Computed properties of NaLi3Au4Br8 (R-3m)

NaLi3Au4Br8 was built from LiAuH2 (R-3m; itself a constructed crystal) by replacing H by Br, then replacing 25% of the Li by Na in an ordered pattern.

We optimised the atoms and lattice with plane-wave PBEsol in GPAW, keeping the symmetry. We then ran the hybrid HSE06 (VASP) on the result. For comparison we relaxed it with the machine-learned potential PET-OMat-S.

Computing times, on virtual CPUs of a shared AMD EPYC server
Method | k-points | One run
PBEsol (GPAW) | 4×4×4 | 4 min on 2 CPUs
r2SCAN (VASP) | 4×4×4 | not given
RS-DDH (VASP) | 2×2×2 | not given
HSE06 (VASP) | 2×2×2 | not given
PET-OMat-S | n/a | under 1 s on 1 CPU
One run is the wall time to compute the 16-atom cell from scratch, at fixed geometry with those k-points, plus any analysis of its bands, orbitals and charges, which differs between methods. One run of RS-DDH (VASP) leaves out the run for its permittivity. Semilocal runs correct the energies, forces and stresses of HSE06 (VASP) for a coarse k-mesh, and a single run's time leaves them out.

The formation energy's elemental references include the Br2 molecule. The HSE06 k-mesh is coarse, which can put its gap about 0.05 eV off.

{"space_group": "R-3m (No. 166, hexagonal axes)", "abc_angstrom": [8.194, 8.194, 22.849], "angles": [90, 90, 120], "sites": [["Br", "18h", 0.3523, 0.1761, 0.0614], ["Br", "6c", 0, 0, 0.3943], ["Na", "3a", 0, 0, 0], ["Li", "9e", 0, 0.5, 0], ["Au", "9d", 0, 0.5, 0.5], ["Au", "3b", 0, 0, 0.5]]}

Property | PBEsol | HSE06 | PET-OMat-S
Band gap (eV) | 2.50 | 3.89 | n/a
Formation energy (eV/atom) | −0.840 | n/a | −0.918
Volume per atom (Å³) | 27.68 | n/a | 30.03
Bulk modulus (GPa) | n/a | n/a | 15
Harmonic-mean electron mass (m_e) | 0.404 | 0.414 | n/a
Harmonic-mean hole mass (m_e) | 1.43 | 1.36 | n/a

In PBEsol the gap is indirect; the valence edge is mainly Br p and Au d. Local-orbital PBEsol+D3 in the program SIESTA disagrees on the volume per atom, giving 24.05 Å³.

At 0 K, PET-OMat-S finds no imaginary vibration in a supercell of 64 atoms. Its PBEsol energy of mixing from LiAuBr2 and NaAuBr2 in the R-3m structure is +7 meV/atom.